Relaxed structures from a DFT study of interstitial H near the interface of h-BN on monolayer MoS2

They can include metastable forms and reference structures, such as a clean host or a free molecule. Learned potentials proposed many of the starting structures, and made any amorphous part.

A periodic cell (B252Mo52N252S104), relaxed in HSE06+D3(BJ):
660
Lattice="11.4385 19.8119 0 -11.4384 19.8119 0 0 0 16.3476" pbc="T T T"
S 0.847 3.388 1.547
S -2.235 4.152 1.547
S 3.047 5.677 1.547
S -0.032 6.44 1.547
S -3.116 7.203 1.547
S 2.168 8.727 1.547
S -0.913 9.49 1.547
S -3.994 10.249 1.547
S 4.365 11.009 1.546
S 1.285 11.774 1.547
S -1.793 12.535 1.547
S -4.872 13.294 1.547
S 6.566 13.294 1.547
S -7.955 14.058 1.547
S 3.484 14.058 1.547
S 0.403 14.822 1.547
S -2.672 15.583 1.547
S 8.766 15.583 1.547
S -5.752 16.346 1.548
S 5.687 16.346 1.548
S -8.835 17.109 1.547
S 2.604 17.109 1.547
S -0.475 17.87 1.546
S -3.551 18.633 1.547
S 7.887 18.633 1.547
S -6.632 19.396 1.547
S 4.807 19.396 1.547
S -9.713 20.155 1.547
S 1.726 20.155 1.547
S -1.354 20.915 1.547
S 10.085 20.915 1.547
S -4.434 21.68 1.547
S 7.005 21.68 1.547
S -7.512 22.441 1.547
S 3.926 22.441 1.547
S 0.847 23.2 1.547
S -2.235 23.964 1.547
S -5.316 24.728 1.547
S 6.123 24.728 1.547
S 3.047 25.489 1.547
S -0.032 26.252 1.547
S -3.115 27.015 1.547
S -6.194 27.776 1.546
S 5.245 27.776 1.546
S 2.168 28.539 1.547
S -0.912 29.302 1.547
S -3.994 30.061 1.547
S 4.365 30.821 1.546
S 1.285 31.586 1.547
S -1.793 32.347 1.547
S 0.404 34.634 1.547
S -0.475 37.682 1.546
Mo -0.914 2.881 3.08
Mo 1.287 5.168 3.08
Mo -1.794 5.932 3.08
Mo 3.487 7.456 3.08
Mo 0.408 8.219 3.08
Mo -2.674 8.98 3.08
Mo 2.606 10.503 3.08
Mo -0.473 11.266 3.08
Mo -3.553 12.026 3.08
Mo -6.633 12.787 3.08
Mo 4.805 12.787 3.08
Mo 1.724 13.551 3.08
Mo -1.354 14.313 3.08
Mo -4.432 15.074 3.08
Mo 7.006 15.074 3.08
Mo -7.514 15.838 3.08
Mo 3.925 15.838 3.08
Mo 0.844 16.601 3.08
Mo -2.233 17.362 3.08
Mo 9.206 17.362 3.08
Mo -5.311 18.125 3.08
Mo 6.127 18.125 3.08
Mo -8.393 18.886 3.08
Mo 3.046 18.886 3.08
Mo -0.034 19.647 3.08
Mo -3.113 20.409 3.08
Mo 8.326 20.409 3.08
Mo -6.192 21.172 3.08
Mo 5.246 21.172 3.08
Mo -9.272 21.932 3.08
Mo 2.166 21.932 3.08
Mo -0.914 22.693 3.08
Mo -3.995 23.457 3.08
Mo 7.444 23.457 3.08
Mo -7.073 24.219 3.08
Mo 4.365 24.219 3.08
Mo 1.287 24.98 3.08
Mo -1.794 25.744 3.08
Mo -4.875 26.506 3.08
Mo 6.563 26.506 3.08
Mo 3.487 27.268 3.08
Mo 0.408 28.031 3.08
Mo -2.674 28.792 3.08
Mo -5.753 29.553 3.08
Mo 5.685 29.553 3.08
Mo 2.606 30.315 3.08
Mo -0.473 31.078 3.08
Mo -3.553 31.838 3.08
Mo 1.724 33.363 3.08
Mo -1.354 34.125 3.08
Mo 0.844 36.412 3.08
Mo -0.034 39.459 3.08
S 0.847 3.388 4.613
S -2.235 4.152 4.613
S 3.047 5.677 4.613
S -0.032 6.44 4.612
S -3.116 7.203 4.613
S 2.168 8.727 4.613
S -0.913 9.49 4.613
S -3.994 10.249 4.613
S 4.365 11.009 4.614
S 1.285 11.774 4.613
S -1.793 12.535 4.613
S -4.872 13.294 4.613
S 6.566 13.294 4.613
S -7.955 14.058 4.613
S 3.484 14.058 4.613
S 0.404 14.822 4.613
S -2.672 15.583 4.613
S 8.766 15.583 4.613
S -5.752 16.346 4.613
S 5.687 16.346 4.613
S -8.835 17.109 4.613
S 2.604 17.109 4.613
S -0.475 17.87 4.614
S -3.551 18.633 4.613
S 7.887 18.633 4.613
S -6.632 19.396 4.613
S 4.807 19.396 4.613
S -9.713 20.155 4.613
S 1.726 20.155 4.613
S -1.354 20.915 4.614
S 10.085 20.915 4.614
S -4.434 21.68 4.613
S 7.005 21.68 4.613
S -7.512 22.441 4.613
S 3.926 22.441 4.613
S 0.847 23.2 4.613
S -2.235 23.964 4.613
S -5.316 24.728 4.613
S 6.123 24.728 4.613
S 3.047 25.489 4.613
S -0.032 26.252 4.612
S -3.115 27.015 4.613
S -6.194 27.776 4.614
S 5.245 27.776 4.614
S 2.168 28.539 4.613
S -0.912 29.302 4.613
S -3.994 30.061 4.613
S 4.365 30.821 4.614
S 1.285 31.586 4.613
S -1.793 32.346 4.613
S 0.404 34.634 4.613
S -0.475 37.682 4.614
B 0.008 1.144 7.9
N -1.081 2.088 7.925
B 1.641 3.031 7.924
N 2.185 5.861 7.942
B 2.458 7.275 7.922
N 3.82 7.747 7.887
B -2.443 8.218 7.948
N 1.368 8.218 7.934
B -4.894 8.69 7.896
N -3.532 9.161 7.912
B 4.093 9.162 7.882
B 1.641 9.633 7.905
N 5.455 9.634 7.878
B -0.81 10.104 7.911
N 3.003 10.106 7.888
B -3.261 10.577 7.899
N 0.552 10.577 7.899
B -5.711 11.05 7.901
N -1.899 11.049 7.893
B 5.727 11.05 7.901
N -4.35 11.522 7.903
B 3.277 11.521 7.909
N -6.8 11.994 7.925
B 0.825 11.992 7.896
N 4.638 11.994 7.925
B -1.627 12.464 7.889
N 2.188 12.465 7.918
B -4.078 12.937 7.924
N -0.264 12.936 7.888
B 7.36 12.937 7.924
N -2.716 13.409 7.905
B 2.46 13.88 7.948
B 0.009 14.351 7.902
B -2.444 14.824 7.912
N 1.371 14.822 7.934
N -1.082 15.295 7.896
N -3.534 15.767 7.943
N 7.904 15.767 7.943
B 1.643 16.237 7.94
B -0.809 16.709 7.893
B -3.262 17.181 7.922
N 0.553 17.18 7.903
B 8.177 17.181 7.922
N -1.9 17.653 7.887
N 9.539 17.653 7.887
B -8.163 18.124 7.948
N -4.351 18.124 7.934
B 3.276 18.123 7.948
N 7.087 18.124 7.934
B -10.613 18.596 7.896
B 0.825 18.596 7.896
N -9.252 19.067 7.912
B -1.627 19.068 7.882
N 2.187 19.067 7.912
B 9.812 19.068 7.882
B -4.078 19.539 7.905
N -0.264 19.54 7.878
B 7.36 19.539 7.905
N 11.174 19.54 7.878
B -6.529 20.01 7.911
N -2.716 20.012 7.888
B 4.909 20.01 7.911
N 8.723 20.012 7.887
B -8.98 20.483 7.899
N -5.167 20.483 7.899
B 2.459 20.483 7.899
N 6.271 20.483 7.899
N -7.618 20.954 7.893
B 0.008 20.956 7.901
N 3.82 20.954 7.893
N -10.069 21.428 7.903
B -2.443 21.427 7.909
N 1.369 21.428 7.903
B 8.996 21.427 7.909
B -4.894 21.898 7.896
N -1.081 21.9 7.925
B 6.545 21.898 7.896
B -7.346 22.37 7.888
N -3.532 22.371 7.918
B 4.093 22.37 7.888
N 7.907 22.371 7.918
N -5.983 22.842 7.888
B 1.641 22.843 7.924
N 5.455 22.842 7.888
N -8.436 23.315 7.905
N 3.003 23.315 7.905
B -3.259 23.786 7.948
B 8.179 23.786 7.948
B -5.71 24.257 7.902
B 5.728 24.257 7.902
B -8.163 24.73 7.912
N -4.348 24.728 7.934
B 3.275 24.73 7.912
N 7.09 24.728 7.934
N -6.801 25.201 7.896
N 4.638 25.201 7.896
N 2.185 25.673 7.942
B -4.076 26.143 7.939
B 7.362 26.143 7.939
B -6.528 26.615 7.893
B 4.91 26.615 7.893
N -5.166 27.086 7.903
B 2.458 27.087 7.922
N 6.273 27.086 7.903
N 3.82 27.559 7.887
B -2.443 28.029 7.948
N 1.368 28.03 7.934
B -4.894 28.502 7.896
N -3.532 28.973 7.912
B 4.093 28.974 7.882
B 1.641 29.445 7.905
N 5.455 29.446 7.878
B -0.81 29.916 7.911
N 3.003 29.918 7.887
B -3.261 30.389 7.899
N 0.552 30.389 7.899
N -1.899 30.86 7.893
N -4.35 31.334 7.903
B 3.277 31.333 7.909
B 0.826 31.804 7.896
B -1.627 32.276 7.889
N 2.188 32.277 7.918
N -0.264 32.748 7.888
N -2.716 33.22 7.905
B 2.46 33.692 7.948
B 0.009 34.163 7.902
B -2.444 34.636 7.912
N 1.371 34.634 7.934
N -1.082 35.106 7.896
B 1.643 36.049 7.94
B -0.809 36.521 7.893
N 0.553 36.992 7.903
B -0.809 3.503 7.964
N 0.552 3.974 7.967
N -1.898 4.445 7.987
B 0.824 5.389 7.975
B -1.626 5.86 7.994
N -0.265 6.332 7.999
N -2.715 6.803 7.975
B 0.007 7.746 7.965
N -1.082 8.689 7.95
B -6.528 13.409 7.964
B 4.91 13.409 7.964
N -5.167 13.88 7.967
N 6.271 13.88 7.967
N -7.617 14.351 7.987
N 3.821 14.351 7.987
B -4.895 15.295 7.975
B 6.543 15.295 7.975
B -7.345 15.766 7.994
B 4.093 15.766 7.994
N -5.984 16.238 7.999
N 5.454 16.238 7.999
N -8.435 16.709 7.975
N 3.004 16.709 7.976
B -5.712 17.652 7.965
B 5.726 17.652 7.965
N -6.801 18.595 7.95
N 4.637 18.595 7.951
B -0.809 23.315 7.964
N 0.552 23.786 7.967
N -1.898 24.257 7.987
B 0.824 25.201 7.975
B -1.626 25.672 7.994
N -0.265 26.144 7.999
N -2.715 26.615 7.975
B 0.007 27.558 7.965
N -1.082 28.501 7.95
N 0.008 1.143 11.254
B -1.081 2.087 11.254
N 1.642 3.03 11.254
N -0.809 3.502 11.254
B 0.553 3.973 11.254
B -1.898 4.445 11.254
N 0.825 5.389 11.254
N -1.626 5.86 11.254
B 2.187 5.86 11.254
B -0.264 6.332 11.254
B -2.715 6.804 11.254
N 2.459 7.276 11.254
N 0.008 7.747 11.254
B 3.821 7.747 11.254
N -2.443 8.219 11.254
B 1.37 8.219 11.254
N -4.894 8.691 11.254
B -1.081 8.691 11.254
B -3.532 9.162 11.254
N 4.093 9.162 11.254
N 1.642 9.634 11.254
B 5.455 9.634 11.254
N -0.809 10.106 11.254
B 3.004 10.106 11.254
N -3.26 10.578 11.254
B 0.553 10.578 11.254
N -5.711 11.049 11.254
B -1.898 11.049 11.254
N 5.727 11.049 11.254
B -4.349 11.521 11.254
N 3.276 11.521 11.254
B -6.8 11.993 11.254
N 0.825 11.993 11.254
B 4.638 11.993 11.254
N -1.626 12.464 11.254
B 2.187 12.464 11.254
N -4.077 12.936 11.254
B -0.264 12.936 11.254
N 7.362 12.936 11.254
N -6.528 13.408 11.254
B -2.715 13.408 11.254
N 4.91 13.408 11.254
B -5.166 13.879 11.254
N 2.459 13.879 11.254
B 6.272 13.879 11.254
B -7.618 14.351 11.254
N 0.008 14.351 11.254
B 3.821 14.351 11.254
N -2.443 14.823 11.254
B 1.37 14.823 11.254
N -4.894 15.295 11.254
B -1.081 15.295 11.254
N 6.545 15.295 11.254
N -7.345 15.766 11.254
B -3.532 15.766 11.254
N 4.093 15.766 11.254
B 7.906 15.766 11.254
B -5.983 16.238 11.254
N 1.642 16.238 11.254
B 5.455 16.238 11.254
B -8.435 16.71 11.254
N -0.809 16.71 11.254
B 3.004 16.71 11.254
N -3.26 17.182 11.254
B 0.553 17.181 11.254
N 8.179 17.182 11.254
N -5.711 17.654 11.254
B -1.898 17.653 11.254
N 5.728 17.654 11.254
B 9.54 17.653 11.254
N -8.162 18.125 11.254
B -4.349 18.125 11.254
N 3.276 18.125 11.254
B 7.089 18.125 11.254
N -10.613 18.597 11.254
B -6.8 18.597 11.254
N 0.825 18.597 11.254
B 4.638 18.597 11.254
B -9.251 19.068 11.254
N -1.626 19.068 11.254
B 2.187 19.068 11.254
N 9.813 19.068 11.254
N -4.077 19.54 11.254
B -0.264 19.54 11.254
N 7.362 19.54 11.254
B 11.174 19.54 11.254
N -6.528 20.012 11.254
B -2.715 20.012 11.254
N 4.91 20.012 11.254
B 8.723 20.012 11.254
N -8.979 20.484 11.254
B -5.166 20.484 11.254
N 2.459 20.483 11.254
B 6.272 20.484 11.254
B -7.617 20.955 11.254
N 0.008 20.955 11.254
B 3.821 20.955 11.254
B -10.068 21.427 11.254
N -2.443 21.427 11.254
B 1.37 21.427 11.254
N 8.996 21.427 11.254
N -4.894 21.899 11.254
B -1.081 21.899 11.254
N 6.544 21.899 11.254
N -7.345 22.37 11.254
B -3.532 22.37 11.254
N 4.093 22.37 11.254
B 7.906 22.37 11.254
B -5.983 22.842 11.254
N 1.642 22.842 11.254
B 5.455 22.842 11.254
B -8.434 23.314 11.254
N -0.809 23.314 11.254
B 3.004 23.314 11.254
N -3.26 23.785 11.254
B 0.553 23.785 11.254
N 8.178 23.785 11.254
N -5.711 24.257 11.254
B -1.898 24.257 11.254
N 5.727 24.257 11.254
N -8.162 24.729 11.254
B -4.349 24.729 11.254
N 3.276 24.729 11.254
B 7.089 24.729 11.254
B -6.8 25.201 11.254
N 0.825 25.201 11.254
B 4.638 25.201 11.254
N -1.626 25.672 11.254
B 2.187 25.672 11.254
N -4.077 26.144 11.254
B -0.264 26.144 11.254
N 7.361 26.144 11.254
N -6.528 26.616 11.254
B -2.715 26.616 11.254
N 4.91 26.616 11.254
B -5.166 27.087 11.254
N 2.459 27.088 11.254
B 6.272 27.087 11.254
N 0.008 27.559 11.254
B 3.821 27.559 11.254
N -2.443 28.031 11.254
B 1.37 28.031 11.254
N -4.894 28.503 11.254
B -1.081 28.503 11.254
B -3.532 28.974 11.254
N 4.093 28.974 11.254
N 1.642 29.446 11.254
B 5.455 29.446 11.254
N -0.809 29.918 11.254
B 3.004 29.918 11.254
N -3.26 30.389 11.254
B 0.553 30.39 11.254
B -1.898 30.861 11.254
B -4.349 31.333 11.254
N 3.276 31.333 11.254
N 0.825 31.805 11.254
N -1.626 32.276 11.254
B 2.187 32.276 11.254
B -0.264 32.748 11.254
B -2.715 33.22 11.254
N 2.459 33.691 11.254
N 0.008 34.163 11.254
N -2.443 34.635 11.254
B 1.37 34.635 11.254
B -1.081 35.107 11.254
N 1.642 36.05 11.254
N -0.809 36.522 11.254
B 0.553 36.993 11.254
B -0.809 3.503 14.544
N 0.552 3.974 14.54
N -1.898 4.445 14.521
B 0.824 5.389 14.533
B -1.626 5.86 14.514
N -0.265 6.332 14.509
N -2.715 6.803 14.532
B 0.007 7.746 14.543
B -6.528 13.409 14.544
B 4.91 13.409 14.544
N -5.167 13.88 14.54
N 6.272 13.88 14.54
N -7.617 14.351 14.521
N 3.821 14.351 14.521
B -4.895 15.295 14.533
B 6.543 15.295 14.533
B -7.345 15.766 14.514
B 4.093 15.766 14.514
N -5.984 16.238 14.509
N 5.454 16.238 14.509
N -8.434 16.709 14.532
N 3.004 16.709 14.532
B -5.712 17.652 14.543
B 5.726 17.652 14.543
B -0.809 23.314 14.544
N 0.552 23.786 14.54
N -1.898 24.257 14.521
B 0.824 25.201 14.533
B -1.626 25.672 14.514
N -0.265 26.144 14.509
N -2.715 26.615 14.532
B 0.007 27.558 14.543
B 0.008 1.144 14.607
N -1.081 2.088 14.583
B 1.641 3.031 14.583
N 2.185 5.861 14.565
B 2.458 7.275 14.586
N 3.82 7.747 14.62
B -2.443 8.218 14.559
N 1.368 8.218 14.574
B -4.894 8.69 14.612
N -1.082 8.689 14.557
N -3.532 9.161 14.596
B 4.093 9.162 14.626
B 1.641 9.633 14.603
N 5.455 9.634 14.63
B -0.81 10.104 14.597
N 3.003 10.106 14.62
B -3.261 10.577 14.609
N 0.552 10.577 14.609
B -5.711 11.05 14.607
N -1.899 11.049 14.615
B 5.727 11.05 14.607
N -4.35 11.522 14.605
B 3.277 11.521 14.599
N -6.8 11.994 14.583
B 0.826 11.992 14.612
N 4.638 11.994 14.583
B -1.627 12.464 14.619
N 2.188 12.465 14.59
B -4.078 12.937 14.583
N -0.264 12.936 14.62
B 7.36 12.937 14.583
N -2.716 13.408 14.602
B 2.46 13.88 14.56
B 0.009 14.351 14.606
B -2.444 14.824 14.596
N 1.371 14.822 14.573
N -1.082 15.294 14.612
N -3.534 15.767 14.565
N 7.905 15.767 14.565
B 1.643 16.237 14.568
B -0.809 16.709 14.615
B -3.261 17.181 14.586
N 0.553 17.18 14.605
B 8.177 17.181 14.586
N -1.899 17.653 14.621
N 9.539 17.653 14.621
B -8.162 18.123 14.56
N -4.351 18.124 14.574
B 3.276 18.123 14.56
N 7.088 18.124 14.574
B -10.613 18.596 14.612
N -6.801 18.595 14.557
B 0.825 18.596 14.612
N 4.637 18.595 14.557
N -9.251 19.067 14.596
B -1.626 19.068 14.626
N 2.187 19.067 14.596
B 9.812 19.068 14.626
B -4.078 19.539 14.603
N -0.264 19.54 14.63
B 7.361 19.539 14.603
N 11.174 19.54 14.63
B -6.529 20.01 14.597
N -2.716 20.012 14.62
B 4.91 20.01 14.597
N 8.723 20.012 14.62
B -8.98 20.483 14.609
N -5.167 20.483 14.609
B 2.459 20.483 14.609
N 6.271 20.483 14.609
N -7.618 20.954 14.615
B 0.008 20.956 14.607
N 3.82 20.954 14.615
N -10.069 21.428 14.605
B -2.443 21.427 14.599
N 1.37 21.428 14.605
B 8.996 21.427 14.599
B -4.894 21.898 14.612
N -1.081 21.9 14.583
B 6.545 21.898 14.611
B -7.346 22.37 14.619
N -3.532 22.371 14.59
B 4.093 22.37 14.619
N 7.907 22.371 14.59
N -5.983 22.842 14.62
B 1.641 22.843 14.583
N 5.455 22.842 14.62
N -8.435 23.314 14.602
N 3.003 23.314 14.602
B -3.259 23.785 14.56
B 8.18 23.786 14.56
B -5.71 24.257 14.606
B 5.728 24.257 14.606
B -8.163 24.729 14.595
N -4.348 24.728 14.573
B 3.275 24.729 14.595
N 7.09 24.728 14.573
N -6.801 25.2 14.612
N 4.638 25.2 14.612
N 2.186 25.673 14.565
B -4.076 26.143 14.568
B 7.362 26.143 14.568
B -6.528 26.615 14.615
B 4.91 26.615 14.615
N -5.166 27.086 14.604
B 2.458 27.087 14.586
N 6.273 27.086 14.604
N 3.82 27.559 14.621
B -2.443 28.029 14.56
N 1.368 28.03 14.574
B -4.894 28.502 14.612
N -1.082 28.501 14.557
N -3.532 28.973 14.596
B 4.093 28.974 14.626
B 1.641 29.445 14.603
N 5.455 29.446 14.63
B -0.81 29.916 14.597
N 3.003 29.918 14.62
B -3.26 30.389 14.609
N 0.552 30.389 14.609
N -1.899 30.86 14.615
N -4.35 31.333 14.605
B 3.277 31.333 14.599
B 0.826 31.804 14.612
B -1.626 32.276 14.619
N 2.188 32.277 14.59
N -0.264 32.748 14.62
N -2.716 33.22 14.602
B 2.46 33.691 14.56
B 0.009 34.163 14.606
B -2.444 34.635 14.596
N 1.371 34.634 14.573
N -1.081 35.106 14.612
B 1.643 36.049 14.568
B -0.809 36.521 14.615
N 0.553 36.992 14.605
